Relaxed structures from a DFT study of interstitial W inside the layer in free-standing monolayer WS2 (2H) under 4% biaxial tension

They can include metastable forms and reference structures, such as a clean host or a free molecule. Learned potentials proposed many of the starting structures, and made any amorphous part.

A slab (S72W37, charge +2), relaxed in r2SCAN+rVV10:
109
Lattice="19.7807 0 0 -9.8903 17.1306 0 0 0 19" pbc="T T F"
S -0.003 2.251 7.862
S -7.942 16.001 7.861
S 7.934 16 7.86
S 3.32 1.916 7.997
S 6.612 1.912 7.974
S 9.887 1.908 7.972
S 13.162 1.911 7.974
S 16.454 1.916 7.998
S -1.689 4.849 7.982
S 1.683 4.849 7.982
S 4.962 4.77 7.975
S 8.246 4.76 7.972
S 11.528 4.76 7.973
S 14.812 4.769 7.975
S -3.309 7.637 7.969
S -0.003 7.646 7.969
S 3.303 7.637 7.97
S 6.596 7.607 7.973
S 9.887 7.603 7.972
S 13.178 7.607 7.972
S -4.93 10.444 7.968
S 4.923 10.444 7.969
S 8.237 10.441 7.974
S 11.537 10.441 7.973
S -1.646 10.469 7.97
S 1.64 10.469 7.971
S -6.535 13.242 7.98
S 6.528 13.242 7.982
S -3.269 13.303 7.967
S -0.003 13.315 7.97
S 3.263 13.303 7.969
S 9.886 13.291 7.997
S -4.849 16.162 7.98
S -1.624 16.171 7.968
S 1.617 16.171 7.969
S 4.842 16.162 7.982
W 9.886 17.127 8.377
W 6.648 0.003 9.497
W 9.887 0 9.497
W 13.126 0.003 9.499
W 4.964 2.865 9.499
W 8.25 2.861 9.498
W 11.524 2.861 9.498
W 14.81 2.865 9.5
W -1.685 2.965 9.5
W 1.678 2.965 9.5
W 6.603 5.713 9.499
W 9.887 5.707 9.498
W 13.171 5.713 9.499
W -0.003 5.768 9.5
W 3.327 5.755 9.5
W 16.446 5.754 9.499
W 8.24 8.549 9.499
W 11.533 8.549 9.498
W -1.654 8.579 9.498
W 1.647 8.579 9.499
W 4.944 8.561 9.499
W 14.829 8.561 9.498
W -3.287 11.408 9.496
W -0.004 11.418 9.497
W 3.279 11.408 9.498
W 6.566 11.365 9.499
W 9.887 11.392 9.498
W 13.207 11.365 9.497
W -8.164 14.188 9.498
W -4.896 14.242 9.497
W 4.889 14.242 9.499
W 8.157 14.188 9.5
W -1.636 14.266 9.496
W 1.629 14.266 9.498
W -6.483 17.1 9.499
W 6.476 17.1 9.5
W 9.886 17.127 10.623
S 3.32 1.916 11.001
S 6.613 1.911 11.023
S 9.887 1.907 11.024
S 13.161 1.911 11.024
S 16.454 1.916 11.002
S -1.69 4.85 11.017
S 1.683 4.85 11.017
S 4.963 4.77 11.024
S 8.246 4.76 11.024
S 11.528 4.76 11.024
S 14.811 4.77 11.024
S -3.31 7.638 11.028
S -0.004 7.647 11.028
S 3.303 7.638 11.028
S 6.596 7.607 11.025
S 9.887 7.603 11.024
S 13.178 7.608 11.024
S -4.93 10.445 11.026
S 4.923 10.444 11.028
S 8.237 10.441 11.023
S 11.537 10.441 11.022
S -1.647 10.47 11.024
S 1.639 10.469 11.025
S -6.534 13.241 11.015
S 6.527 13.241 11.017
S -3.269 13.303 11.026
S -0.004 13.315 11.024
S 3.262 13.303 11.028
S 9.887 13.291 11.001
S -4.848 16.162 11.015
S -1.624 16.17 11.026
S 1.616 16.17 11.027
S 4.841 16.161 11.017
S -0.003 2.251 11.139
S -7.941 16 11.137
S 7.933 16 11.14

A slab (S72W37, charge +2, net moment 2 μB), relaxed in r2SCAN+rVV10:
109
Lattice="19.7807 0 0 -9.8903 17.1306 0 0 0 19" pbc="T T F"
S 0.001 2.256 7.853
S -7.935 16.002 7.85
S 7.945 16.007 7.856
S 3.324 1.919 7.996
S 6.614 1.912 7.977
S 9.893 1.911 7.977
S 13.171 1.912 7.979
S 16.46 1.92 7.997
S -1.679 4.846 7.98
S 1.684 4.846 7.979
S 4.964 4.772 7.978
S 8.25 4.763 7.978
S 11.536 4.762 7.978
S 14.822 4.772 7.979
S -3.302 7.637 7.974
S 0.003 7.645 7.976
S 3.308 7.638 7.975
S 6.602 7.611 7.978
S 9.893 7.608 7.977
S 13.184 7.611 7.978
S 8.242 10.449 7.978
S 11.544 10.449 7.976
S -4.926 10.45 7.972
S -1.64 10.472 7.975
S 1.647 10.472 7.976
S 4.932 10.451 7.974
S -6.533 13.252 7.977
S -3.268 13.309 7.973
S 0.003 13.319 7.975
S 3.274 13.31 7.975
S 6.539 13.253 7.979
S 9.893 13.294 7.995
S -4.851 16.166 7.976
S -1.621 16.175 7.972
S 1.628 16.175 7.973
S 4.858 16.166 7.979
W 0.007 0.003 8.378
W 6.646 0.002 9.499
W 9.893 0.005 9.499
W 13.14 0.002 9.501
W 4.97 2.869 9.5
W 8.253 2.863 9.5
W 11.533 2.864 9.501
W 14.815 2.87 9.501
W -1.685 2.963 9.502
W 1.688 2.964 9.501
W 6.607 5.714 9.5
W 9.893 5.711 9.5
W 13.179 5.714 9.501
W -3.32 5.754 9.501
W 0.003 5.765 9.501
W 3.325 5.754 9.501
W -4.946 8.564 9.5
W -1.648 8.581 9.5
W 1.654 8.581 9.501
W 4.952 8.564 9.501
W 8.247 8.555 9.5
W 11.539 8.555 9.5
W -6.566 11.377 9.499
W -3.283 11.412 9.499
W 0.003 11.421 9.5
W 3.289 11.412 9.501
W 6.573 11.377 9.501
W 9.894 11.394 9.499
W -8.166 14.189 9.499
W -4.896 14.25 9.498
W 8.173 14.189 9.501
W -1.632 14.271 9.498
W 1.637 14.272 9.5
W 4.903 14.25 9.501
W -6.479 17.11 9.499
W 6.485 17.112 9.501
W 0.007 0.003 10.623
S 3.324 1.918 11.004
S 6.614 1.912 11.022
S 9.893 1.91 11.022
S 13.171 1.912 11.024
S 16.46 1.92 11.006
S -1.679 4.846 11.023
S 1.685 4.846 11.023
S 4.964 4.771 11.023
S 8.25 4.762 11.023
S 11.536 4.763 11.023
S 14.822 4.772 11.024
S -3.302 7.639 11.027
S 0.003 7.645 11.026
S 3.308 7.638 11.027
S 6.602 7.611 11.023
S 9.893 7.608 11.023
S 13.184 7.612 11.023
S 8.243 10.449 11.023
S 11.545 10.449 11.022
S -4.926 10.451 11.025
S -1.641 10.473 11.024
S 1.647 10.473 11.025
S 4.932 10.451 11.027
S -6.532 13.253 11.02
S -3.268 13.31 11.024
S 0.002 13.32 11.024
S 3.273 13.31 11.026
S 6.539 13.253 11.023
S 9.894 13.294 11.004
S -4.851 16.165 11.021
S -1.621 16.175 11.025
S 1.627 16.175 11.027
S 4.858 16.166 11.023
S 0.002 2.256 11.15
S -7.934 16.002 11.148
S 7.945 16.007 11.146

A slab (S72W37), relaxed in r2SCAN+rVV10:
109
Lattice="19.7807 0 0 -9.8903 17.1306 0 0 0 19" pbc="T T F"
S -0.003 2.245 7.837
S -7.946 16.004 7.838
S 7.943 16.005 7.838
S 3.325 1.918 7.994
S 6.611 1.906 7.979
S 9.888 1.904 7.977
S 13.164 1.906 7.978
S 16.45 1.919 7.993
S -1.682 4.835 7.977
S 1.677 4.835 7.977
S 4.957 4.771 7.978
S 8.245 4.759 7.976
S 11.531 4.759 7.976
S 14.819 4.771 7.977
S -3.304 7.636 7.972
S -0.002 7.64 7.974
S 3.299 7.636 7.972
S 6.594 7.61 7.976
S 9.888 7.605 7.976
S 13.182 7.61 7.977
S 4.924 10.45 7.972
S 8.234 10.447 7.978
S 11.542 10.447 7.979
S -4.929 10.45 7.973
S -1.645 10.47 7.974
S 1.64 10.47 7.973
S -6.543 13.255 7.979
S -3.274 13.307 7.975
S -0.003 13.315 7.974
S 3.27 13.307 7.974
S 6.539 13.256 7.978
S 9.888 13.286 7.995
S -4.864 16.164 7.979
S -1.627 16.168 7.973
S 1.622 16.169 7.972
S 4.86 16.164 7.977
W 9.889 17.128 8.376
W 4.964 2.865 9.5
W 8.248 2.859 9.5
W 11.527 2.859 9.5
W 14.811 2.866 9.499
W -1.701 2.952 9.499
W 1.695 2.953 9.5
W 6.601 5.712 9.5
W 9.888 5.708 9.5
W 13.175 5.713 9.5
W -3.319 5.752 9.499
W -0.002 5.756 9.5
W 3.314 5.752 9.5
W -1.652 8.58 9.5
W 1.647 8.58 9.5
W 4.942 8.563 9.5
W 8.24 8.552 9.5
W 11.535 8.552 9.5
W 14.834 8.564 9.5
W -6.567 11.379 9.501
W -3.285 11.409 9.501
W -0.002 11.418 9.501
W 3.281 11.409 9.5
W 6.563 11.379 9.5
W 9.888 11.393 9.501
W -8.183 14.18 9.501
W -4.906 14.249 9.501
W 4.902 14.25 9.5
W 8.179 14.18 9.5
W -1.636 14.266 9.501
W 1.631 14.266 9.5
W -6.485 17.121 9.501
W -3.251 17.123 9.501
W -0.002 17.128 9.5
W 3.247 17.123 9.5
W 6.48 17.122 9.499
W 9.889 17.129 10.623
S 3.324 1.919 11.006
S 6.611 1.906 11.022
S 9.888 1.905 11.024
S 13.165 1.906 11.021
S 16.45 1.919 11.005
S -1.682 4.835 11.022
S 1.677 4.835 11.022
S 4.957 4.771 11.022
S 8.245 4.759 11.024
S 11.531 4.759 11.024
S 14.819 4.771 11.021
S -3.304 7.636 11.028
S -0.002 7.64 11.026
S 3.3 7.636 11.028
S 6.594 7.609 11.023
S 9.888 7.605 11.024
S 13.182 7.609 11.024
S -4.929 10.449 11.029
S 4.924 10.45 11.028
S 8.234 10.447 11.022
S 11.542 10.447 11.023
S -1.644 10.47 11.028
S 1.64 10.47 11.028
S -6.544 13.255 11.024
S -3.274 13.307 11.027
S -0.002 13.315 11.028
S 3.27 13.307 11.026
S 6.539 13.256 11.023
S 9.888 13.286 11.007
S -4.864 16.164 11.024
S -1.627 16.169 11.029
S 1.623 16.169 11.028
S 4.86 16.165 11.022
S -0.003 2.245 11.162
S -7.947 16.005 11.163
S 7.943 16.006 11.162

A slab (S72W37, charge +1, net moment 1 μB), relaxed in r2SCAN+rVV10:
109
Lattice="19.7807 0 0 -9.8903 17.1306 0 0 0 19" pbc="T T F"
S -7.941 16 7.85
S -0.004 2.251 7.851
S 7.938 16.003 7.852
S 3.322 1.917 7.998
S 6.612 1.909 7.978
S 9.887 1.907 7.977
S 13.162 1.909 7.979
S 16.452 1.918 7.998
S -1.686 4.845 7.981
S 1.68 4.845 7.981
S 4.96 4.77 7.979
S 8.245 4.76 7.977
S 11.529 4.76 7.977
S 14.815 4.771 7.979
S -3.307 7.637 7.973
S -0.003 7.645 7.974
S 3.301 7.637 7.974
S 6.595 7.608 7.977
S 9.887 7.604 7.977
S 13.179 7.608 7.977
S -4.929 10.446 7.973
S 4.924 10.447 7.974
S 8.235 10.443 7.978
S 11.54 10.443 7.978
S -1.645 10.469 7.974
S 1.64 10.47 7.975
S -6.537 13.247 7.98
S 6.532 13.248 7.981
S -3.271 13.305 7.973
S -0.003 13.315 7.974
S 3.265 13.305 7.974
S 9.887 13.288 7.998
S -4.854 16.162 7.98
S -1.625 16.17 7.973
S 1.62 16.17 7.973
S 4.849 16.162 7.981
W 0 -0.002 8.376
W 9.888 -0.001 9.502
W 4.965 2.866 9.502
W 8.249 2.86 9.502
W 11.526 2.86 9.503
W 14.809 2.866 9.502
W -1.691 2.96 9.501
W 1.683 2.96 9.501
W 6.602 5.712 9.503
W 9.887 5.708 9.503
W 13.173 5.713 9.503
W -0.003 5.764 9.502
W 3.321 5.753 9.502
W 16.454 5.754 9.502
W -1.653 8.58 9.502
W 1.647 8.58 9.502
W 4.944 8.562 9.503
W 8.24 8.55 9.503
W 11.534 8.55 9.502
W 14.831 8.562 9.502
W -3.286 11.408 9.502
W -0.003 11.418 9.502
W 3.28 11.408 9.502
W 6.565 11.372 9.502
W 9.888 11.39 9.502
W 13.211 11.371 9.502
W -8.171 14.185 9.501
W -4.899 14.245 9.501
W 4.894 14.245 9.502
W 8.166 14.186 9.501
W -1.636 14.266 9.502
W 1.63 14.266 9.502
W -6.484 17.107 9.5
W -3.246 17.128 9.502
W 3.241 17.129 9.502
W 6.479 17.109 9.501
W -9.89 17.128 10.622
S 3.321 1.916 11.004
S 6.611 1.909 11.026
S 9.887 1.906 11.028
S 13.163 1.909 11.026
S 16.453 1.917 11.005
S -1.685 4.844 11.023
S 1.68 4.844 11.023
S 4.96 4.77 11.026
S 8.245 4.759 11.028
S 11.529 4.76 11.028
S 14.815 4.77 11.026
S -3.307 7.637 11.032
S -0.003 7.644 11.031
S 3.301 7.637 11.032
S 6.595 7.608 11.028
S 9.887 7.604 11.028
S 13.179 7.609 11.028
S -4.929 10.447 11.031
S 4.924 10.447 11.031
S 8.236 10.444 11.026
S 11.54 10.444 11.026
S -1.645 10.47 11.03
S 1.64 10.47 11.03
S -6.537 13.248 11.022
S 6.532 13.248 11.023
S -3.271 13.305 11.03
S -0.003 13.315 11.03
S 3.265 13.305 11.031
S 9.888 13.289 11.005
S -4.855 16.162 11.022
S -1.625 16.17 11.031
S 1.62 16.17 11.031
S 4.85 16.162 11.023
S -7.941 16.001 11.15
S 7.939 16.004 11.149
S -0.003 2.25 11.15

A slab (S72W37, charge +1, net moment 1 μB), relaxed in HSE06:
109
Lattice="19.7116 0 0 -9.8558 17.0708 0 0 0 19" pbc="T T F"
S 0.001 2.254 7.855
S -7.901 15.941 7.855
S 7.907 15.944 7.857
S 3.317 1.913 8.002
S 6.594 1.903 7.983
S 9.857 1.901 7.983
S 13.119 1.904 7.983
S 16.396 1.914 8.001
S 8.221 4.745 7.982
S 11.493 4.745 7.982
S -1.676 4.831 7.984
S 1.678 4.831 7.983
S 4.947 4.756 7.982
S 14.767 4.757 7.983
S -3.291 7.613 7.978
S 0.001 7.621 7.978
S 3.294 7.613 7.978
S 6.576 7.584 7.982
S 9.857 7.579 7.982
S 13.138 7.584 7.983
S -4.907 10.412 7.979
S -1.635 10.435 7.981
S 1.638 10.436 7.98
S 4.91 10.413 7.979
S 8.211 10.408 7.983
S 11.505 10.408 7.984
S -6.508 13.202 7.986
S 6.512 13.203 7.985
S 9.858 13.24 8.003
S -3.255 13.26 7.98
S 0.001 13.27 7.981
S 3.257 13.26 7.98
S -4.832 16.106 7.986
S -1.615 16.114 7.98
S 1.618 16.114 7.979
S 4.835 16.107 7.985
W 0.004 0 8.385
W 6.625 -0.001 9.503
W 9.857 0 9.504
W 13.089 -0.001 9.502
W 4.954 2.859 9.501
W 8.224 2.852 9.503
W 11.49 2.852 9.503
W 14.76 2.859 9.501
W -1.68 2.952 9.499
W 1.682 2.953 9.499
W -3.31 5.736 9.502
W 0.002 5.746 9.5
W 3.313 5.736 9.501
W 6.583 5.694 9.502
W 9.857 5.689 9.503
W 13.131 5.694 9.503
W -4.927 8.534 9.503
W 4.93 8.534 9.502
W 8.216 8.522 9.503
W 11.498 8.522 9.503
W -1.643 8.552 9.503
W 1.645 8.552 9.503
W -6.542 11.334 9.503
W 6.545 11.334 9.503
W -3.27 11.37 9.504
W 0.002 11.38 9.504
W 3.273 11.37 9.503
W 9.858 11.351 9.502
W -8.138 14.137 9.502
W 8.141 14.138 9.501
W -4.878 14.197 9.503
W -1.626 14.218 9.504
W 1.629 14.218 9.504
W 4.881 14.197 9.502
W -6.457 17.049 9.501
W 6.459 17.051 9.5
W 0.004 0 10.614
S 3.316 1.914 10.998
S 6.593 1.904 11.021
S 9.857 1.902 11.023
S 13.121 1.904 11.021
S 16.398 1.914 10.998
S 8.22 4.745 11.023
S 11.493 4.745 11.023
S -1.675 4.829 11.017
S 1.678 4.829 11.017
S 4.947 4.756 11.02
S 14.768 4.756 11.021
S -3.291 7.612 11.027
S 0.002 7.619 11.026
S 3.294 7.612 11.026
S 6.576 7.583 11.022
S 9.857 7.579 11.023
S 13.138 7.583 11.023
S -4.907 10.412 11.028
S -1.635 10.434 11.027
S 1.639 10.434 11.027
S 4.911 10.412 11.027
S 8.21 10.408 11.021
S 11.504 10.408 11.022
S -6.51 13.203 11.02
S 6.513 13.204 11.019
S 9.857 13.242 11
S -3.256 13.26 11.028
S 0.002 13.27 11.028
S 3.259 13.26 11.027
S -4.833 16.108 11.019
S -1.615 16.115 11.028
S 1.619 16.115 11.028
S 4.837 16.108 11.018
S 0.001 2.254 11.143
S -7.901 15.942 11.145
S 7.907 15.946 11.143

A slab (S72W37), relaxed in HSE06:
109
Lattice="19.7116 0 0 -9.8558 17.0708 0 0 0 19" pbc="T T F"
S 0.001 2.247 7.839
S -7.908 15.947 7.836
S 7.912 15.948 7.837
S 3.32 1.916 8.001
S 6.592 1.901 7.984
S 9.857 1.9 7.983
S 13.122 1.901 7.985
S 16.394 1.917 8
S 8.22 4.745 7.983
S 11.495 4.745 7.983
S -1.672 4.818 7.985
S 1.675 4.818 7.985
S 4.943 4.757 7.986
S 14.771 4.757 7.985
S -3.288 7.611 7.979
S 0.002 7.613 7.982
S 3.291 7.611 7.979
S 6.574 7.585 7.984
S 9.857 7.58 7.982
S 13.14 7.585 7.983
S -4.907 10.415 7.977
S -1.635 10.434 7.979
S 1.638 10.435 7.979
S 4.91 10.415 7.978
S 8.208 10.411 7.983
S 11.506 10.411 7.983
S -6.518 13.212 7.981
S 6.522 13.212 7.982
S 9.857 13.238 7.998
S -3.26 13.263 7.979
S 0.002 13.27 7.978
S 3.263 13.263 7.979
S -4.845 16.111 7.982
S -1.618 16.114 7.977
S 1.621 16.114 7.977
S 4.848 16.111 7.983
W 0.003 0 8.381
W -1.692 2.941 9.502
W 1.694 2.941 9.502
W 4.953 2.858 9.502
W 8.224 2.851 9.502
W 11.491 2.851 9.502
W 14.762 2.858 9.502
W -3.303 5.734 9.503
W 0.002 5.736 9.503
W 3.306 5.733 9.503
W 6.582 5.695 9.503
W 9.857 5.69 9.502
W 13.133 5.695 9.502
W -4.925 8.536 9.501
W 4.928 8.536 9.502
W 8.215 8.524 9.501
W 11.499 8.524 9.501
W -1.642 8.551 9.502
W 1.645 8.551 9.502
W -6.54 11.342 9.5
W 6.544 11.342 9.5
W -3.27 11.371 9.5
W 0.002 11.38 9.501
W 3.274 11.371 9.501
W 9.857 11.353 9.499
W -8.153 14.133 9.498
W 8.157 14.134 9.499
W -4.886 14.202 9.499
W -1.627 14.218 9.5
W 1.63 14.218 9.5
W 4.89 14.202 9.5
W -6.461 17.065 9.5
W -3.237 17.065 9.5
W 0.002 17.069 9.501
W 3.24 17.065 9.501
W 6.463 17.066 9.5
W 0.003 0 10.615
S 3.32 1.914 11.002
S 6.592 1.9 11.018
S 9.857 1.899 11.02
S 13.122 1.9 11.019
S 16.394 1.915 11.002
S 8.22 4.744 11.022
S 11.495 4.744 11.021
S -1.672 4.817 11.02
S 1.675 4.817 11.021
S 4.944 4.756 11.02
S 14.771 4.757 11.019
S -3.289 7.611 11.026
S 0.001 7.614 11.024
S 3.291 7.611 11.026
S 6.575 7.585 11.021
S 9.857 7.581 11.021
S 13.14 7.586 11.02
S -4.908 10.416 11.024
S -1.635 10.436 11.024
S 1.638 10.436 11.024
S 4.911 10.416 11.025
S 8.209 10.412 11.017
S 11.506 10.412 11.017
S -6.519 13.212 11.017
S 6.522 13.213 11.017
S 9.858 13.238 11
S -3.261 13.263 11.021
S 0.001 13.27 11.023
S 3.264 13.264 11.022
S -4.846 16.11 11.017
S -1.618 16.113 11.024
S 1.621 16.113 11.024
S 4.849 16.11 11.018
S 0.001 2.245 11.164
S -7.909 15.946 11.161
S 7.913 15.948 11.161

A slab (S72W37, charge -1, net moment 1 μB), relaxed in r2SCAN+rVV10:
109
Lattice="19.7807 0 0 -9.8903 17.1306 0 0 0 19" pbc="T T F"
S -0.003 2.243 7.845
S -7.947 16.003 7.848
S 7.94 16.002 7.846
S 3.329 1.919 7.994
S 6.61 1.905 7.983
S 9.886 1.903 7.981
S 13.162 1.905 7.981
S 16.445 1.92 7.992
S -1.684 4.835 7.979
S 1.676 4.834 7.98
S 4.957 4.77 7.982
S 8.244 4.758 7.981
S 11.528 4.758 7.98
S 14.816 4.77 7.981
S -3.307 7.635 7.976
S -0.004 7.639 7.977
S 3.299 7.635 7.976
S 6.593 7.609 7.981
S 9.886 7.604 7.981
S 13.18 7.609 7.981
S -4.931 10.448 7.979
S 4.922 10.448 7.977
S 8.233 10.445 7.983
S 11.54 10.445 7.984
S -1.647 10.469 7.979
S 1.637 10.469 7.978
S -6.544 13.253 7.984
S -3.277 13.306 7.981
S -0.005 13.313 7.979
S 3.267 13.306 7.978
S 6.536 13.253 7.981
S 9.887 13.281 7.996
S -4.864 16.162 7.984
S -1.629 16.167 7.979
S 1.619 16.167 7.977
S 4.856 16.162 7.98
W 9.886 17.126 8.375
W 3.41 -0.001 9.502
W 4.964 2.865 9.502
W 8.248 2.858 9.502
W 11.525 2.858 9.501
W 14.809 2.864 9.499
W 1.705 2.952 9.5
W 18.068 2.952 9.498
W -3.321 5.75 9.5
W 3.313 5.75 9.501
W 6.6 5.712 9.502
W 9.886 5.707 9.502
W 13.173 5.712 9.501
W -0.004 5.755 9.5
W -1.654 8.577 9.502
W 1.645 8.577 9.501
W 4.941 8.562 9.501
W 8.238 8.55 9.502
W 11.534 8.55 9.503
W 14.831 8.562 9.502
W -6.57 11.378 9.504
W -3.288 11.408 9.504
W -0.004 11.417 9.503
W 3.279 11.408 9.502
W 6.562 11.378 9.502
W 9.886 11.391 9.503
W -4.907 14.247 9.505
W 4.899 14.247 9.501
W 8.18 14.169 9.501
W 11.592 14.169 9.503
W -1.638 14.264 9.504
W 1.63 14.264 9.502
W -3.253 17.122 9.504
W -0.004 17.127 9.503
W 3.245 17.122 9.5
W 6.472 17.129 9.499
W 9.886 17.127 10.62
S 3.327 1.921 11.008
S 6.61 1.906 11.022
S 9.887 1.903 11.023
S 13.164 1.905 11.02
S 16.446 1.92 11.005
S -1.684 4.834 11.019
S 1.675 4.834 11.02
S 4.956 4.77 11.021
S 8.244 4.759 11.023
S 11.529 4.758 11.023
S 14.817 4.769 11.019
S -3.307 7.633 11.026
S -0.004 7.637 11.024
S 3.298 7.634 11.026
S 6.592 7.609 11.023
S 9.886 7.603 11.024
S 13.18 7.608 11.023
S -4.931 10.447 11.029
S 4.922 10.448 11.027
S 8.232 10.445 11.022
S 11.539 10.444 11.023
S -1.646 10.468 11.027
S 1.638 10.468 11.026
S -6.545 13.253 11.024
S -3.276 13.306 11.028
S -0.004 13.312 11.027
S 3.268 13.306 11.025
S 6.536 13.253 11.021
S 9.885 13.281 11.009
S -4.865 16.163 11.024
S -1.628 16.168 11.029
S 1.621 16.168 11.027
S 4.857 16.163 11.02
S -0.004 2.243 11.152
S -7.95 16.005 11.155
S 7.94 16.004 11.153

A slab (S72W37, charge -2), relaxed in r2SCAN+rVV10:
109
Lattice="19.7807 0 0 -9.8903 17.1306 0 0 0 19" pbc="T T F"
S 7.915 15.989 7.626
S 6.532 13.249 7.848
S 4.85 16.162 7.848
S 9.864 1.908 7.92
S 13.17 1.909 7.889
S 16.505 1.949 7.906
S 8.212 4.741 7.941
S -1.641 4.808 7.934
S 11.516 4.753 7.897
S 14.823 4.76 7.882
S -3.295 7.634 7.858
S 0.01 7.649 7.892
S 3.307 7.631 7.918
S 6.585 7.587 7.92
S 9.874 7.596 7.897
S 13.173 7.604 7.871
S -4.926 10.459 7.858
S -1.63 10.479 7.862
S 1.654 10.477 7.874
S 4.935 10.451 7.883
S 8.239 10.45 7.889
S 11.534 10.456 7.882
S -6.546 13.305 7.934
S -3.26 13.314 7.892
S 0.01 13.324 7.874
S 3.271 13.308 7.863
S 9.941 13.318 7.906
S -1.628 16.178 7.918
S 1.629 16.178 7.883
S 6.544 1.901 8.002
S 4.919 4.716 8.002
S 1.659 4.829 7.967
S -4.878 16.151 7.966
S 0.025 2.05 8.075
S -8.103 16.126 8.075
S 3.228 1.863 8.169
W 9.64 16.986 9.063
W 8.168 14.231 9.328
W 6.519 17.088 9.328
W 11.531 2.855 9.421
W 14.826 2.856 9.405
W 9.881 5.704 9.431
W 13.176 5.71 9.402
W -3.324 5.762 9.399
W -4.945 8.565 9.38
W -1.651 8.597 9.393
W 1.651 8.607 9.419
W 4.949 8.583 9.429
W 8.238 8.557 9.421
W 11.534 8.555 9.402
W -6.562 11.37 9.399
W -3.27 11.401 9.393
W 0.012 11.427 9.396
W 3.291 11.423 9.401
W 6.572 11.397 9.401
W 9.887 11.41 9.405
W -1.61 14.256 9.419
W 1.648 14.269 9.401
W 4.907 14.253 9.375
W 0.018 17.124 9.43
W 3.266 17.123 9.401
W 8.237 2.848 9.473
W -1.679 2.967 9.509
W 6.586 5.709 9.473
W 0.006 5.808 9.461
W 3.295 5.781 9.486
W -8.159 14.191 9.509
W -4.857 14.231 9.461
W -3.236 17.093 9.486
W 4.918 2.839 9.567
W 1.63 3.116 9.683
W -6.376 16.983 9.683
W 1.036 0.597 10.787
S 8.214 16.162 10.776
S 13.185 1.9 10.928
S 16.454 1.865 10.912
S 11.542 4.76 10.938
S 14.822 4.767 10.92
S 9.894 7.614 10.938
S 13.188 7.614 10.913
S -3.312 7.652 10.913
S -0.017 7.708 10.95
S -4.919 10.435 10.913
S -1.634 10.476 10.919
S 1.65 10.498 10.933
S 4.937 10.485 10.938
S 8.238 10.468 10.928
S 11.54 10.451 10.92
S 0.027 13.309 10.933
S 3.292 13.32 10.92
S 6.565 13.31 10.896
S 9.843 13.316 10.912
S 1.659 16.163 10.938
S 4.92 16.159 10.895
S 6.626 1.882 11.024
S 9.91 1.896 10.961
S 4.944 4.797 11.024
S 8.25 4.762 10.978
S -1.718 4.911 10.961
S 6.597 7.633 10.961
S 3.305 7.698 10.968
S -6.495 13.186 10.961
S -3.223 13.261 10.95
S -1.57 16.142 10.968
S 3.282 1.894 11.143
S 1.662 5.03 11.085
S -4.702 16.054 11.085
S -0.081 2.56 11.374
S -7.713 15.78 11.374

A slab (S72W37, charge -2, net moment 2 μB), relaxed in r2SCAN+rVV10:
109
Lattice="19.7807 0 0 -9.8903 17.1306 0 0 0 19" pbc="T T F"
S 0.035 2.526 7.694
S 7.961 15.86 7.657
S 16.578 1.842 7.849
S -1.668 5.034 7.846
S 9.859 1.899 7.944
S 13.185 1.884 7.893
S 11.516 4.742 7.913
S 14.837 4.773 7.866
S 1.698 4.969 7.936
S 9.867 7.582 7.943
S 13.173 7.609 7.898
S -3.306 7.715 7.882
S 0.023 7.746 7.916
S 11.534 10.434 7.932
S -4.933 10.487 7.893
S -1.63 10.526 7.913
S 1.664 10.513 7.947
S 6.551 13.218 7.942
S -3.275 13.33 7.936
S 0.008 13.342 7.933
S 3.278 13.301 7.946
S 4.818 16.09 7.856
S 1.623 16.169 7.932
S 6.53 1.904 8.015
S 4.925 4.721 8.02
S 8.207 4.733 7.977
S 6.579 7.584 7.987
S 3.324 7.678 7.975
S 8.224 10.424 7.971
S 4.943 10.458 7.973
S -6.578 13.316 7.961
S 9.931 13.253 7.957
S -4.916 16.139 7.968
S -1.646 16.183 7.952
S 3.234 1.838 8.111
S -8.438 16.286 8.382
W 18.931 0.591 8.631
W -1.655 3.179 9.346
W 6.475 16.975 9.319
W 11.543 2.841 9.431
W 14.877 2.844 9.363
W 13.19 5.698 9.405
W -3.325 5.826 9.394
W -0.005 5.887 9.443
W 11.537 8.531 9.443
W -4.955 8.594 9.412
W -1.651 8.645 9.432
W -6.564 11.379 9.439
W -3.284 11.426 9.44
W 8.237 14.134 9.418
W 3.287 17.106 9.432
W 9.894 -0.001 9.465
W 8.228 2.838 9.499
W 1.606 3.137 9.516
W 6.579 5.689 9.517
W 9.885 5.685 9.464
W 3.313 5.803 9.509
W 8.239 8.529 9.488
W 1.655 8.641 9.478
W 4.953 8.587 9.509
W 3.296 11.428 9.488
W 6.574 11.386 9.499
W 9.892 11.365 9.474
W 0.007 11.456 9.461
W -4.896 14.237 9.491
W -1.627 14.274 9.466
W 1.643 14.276 9.466
W 4.916 14.251 9.455
W -3.275 17.1 9.504
W 4.882 2.829 9.558
W 11.571 14.116 9.557
W -6.442 16.957 9.639
W 0.883 0.516 10.391
S 8.457 16.287 10.645
S 16.534 1.877 10.809
S 13.242 1.913 10.915
S 11.566 4.738 10.95
S 14.851 4.743 10.897
S 13.2 7.588 10.938
S -3.321 7.687 10.939
S 6.581 1.884 11.035
S 9.915 1.9 10.985
S 8.253 4.74 11.013
S 4.921 4.759 11.049
S -1.707 4.982 10.953
S 1.64 4.985 11.032
S 6.598 7.6 11.026
S 9.907 7.58 10.986
S -0.019 7.734 10.986
S 3.296 7.691 11.028
S 8.245 10.427 11.006
S 11.563 10.416 10.969
S -4.929 10.452 10.957
S -1.649 10.507 10.974
S 1.639 10.518 11.007
S 4.936 10.479 11.033
S -6.519 13.189 11.012
S 9.862 13.24 11.008
S -3.253 13.289 10.991
S 0.009 13.338 10.996
S 3.288 13.331 10.998
S 6.587 13.317 10.99
S -1.607 16.167 11
S 1.657 16.186 10.979
S 4.929 16.155 10.975
S 3.139 1.832 11.076
S -0.102 2.498 11.129
S -4.781 16.076 11.093
S -7.877 15.803 11.343
